Relaxed point defects in Sc2Ge2O7 (C2/m)

Each is one defect in a periodic cell, named by the atoms that it adds and removes. Nearby atoms may have rearranged, and its site needn't be the most stable one. Unless it was free, the lattice is the bulk crystal's, which may come from another functional.

One interstitial Ne atom (Ge12NeO42Sc12), relaxed in r2SCAN with the lattice free:
67
Lattice="0 8.7631 0 -2.1576 0 9.5937 6.6082 -13.1447 14.3369" pbc="T T T"
O 0.321 4.383 1.29
O -0.533 8.536 2.412
Ge 1.084 4.42 2.874
O 0.924 2.94 3.793
O 0.785 5.858 3.838
Sc 2.159 -1.668 4.777
Sc -1.035 2.713 4.798
O 0.339 1.476 5.738
O 0.2 -1.442 5.783
O 2.478 -0.018 6.09
O -0.793 4.402 6.088
Ge 0.04 0.039 6.702
O 1.657 4.155 7.164
Ge 3.306 0.042 7.64
Ge 0.015 4.374 7.649
O 0.803 0.002 8.286
O 3.132 -1.419 8.585
O 3.008 1.476 8.613
O -0.297 2.927 8.594
O -0.146 5.833 8.605
Sc 4.372 -6.021 9.518
Sc 1.159 -1.624 9.583
Sc 1.065 1.693 9.559
Sc -2.099 6.075 9.61
O 2.286 -5.679 10.43
O 2.504 -2.855 10.555
O -0.736 -1.455 10.576
O -0.887 1.452 10.564
O 4.677 -4.404 10.867
O 1.435 0.064 10.881
Ge 2.198 -4.299 11.499
Ge -1.048 -0.007 11.52
Ne 3.866 -6.693 11.956
O 3.866 -0.427 11.956
O 0.596 -4.087 12.102
Ge 5.534 -4.299 12.414
Ge 2.23 -0.071 12.448
O 3.055 -4.404 13.046
O -0.24 0.02 13.082
O 5.228 -2.855 13.358
O 1.909 -1.504 13.401
O 5.446 -5.679 13.483
O 2.064 1.365 13.451
Sc 6.573 -10.387 14.33
Sc 3.302 -2.713 14.336
Sc 3.36 -6.021 14.395
Sc 0.089 1.659 14.375
O 4.6 -10.182 15.327
O 4.724 -7.287 15.299
O 1.441 -5.831 15.327
O 1.332 -2.926 15.361
O 3.618 -4.349 15.652
Ge 4.427 -8.721 16.272
Ge 1.146 -4.391 16.292
O 2.787 -8.469 16.753
Ge 4.429 -4.391 17.214
O 5.254 -8.781 17.823
O 1.957 -4.349 17.854
O 4.242 -2.926 18.146
O 4.133 -5.831 18.18
Sc 5.486 -7.104 19.131
Sc 2.272 -2.713 19.17
O 3.665 -10.267 20.105
O 3.511 -7.398 20.055
Ge 3.345 -8.834 21.059
O 4.979 -12.85 21.404
O 4.14 -8.7 22.625
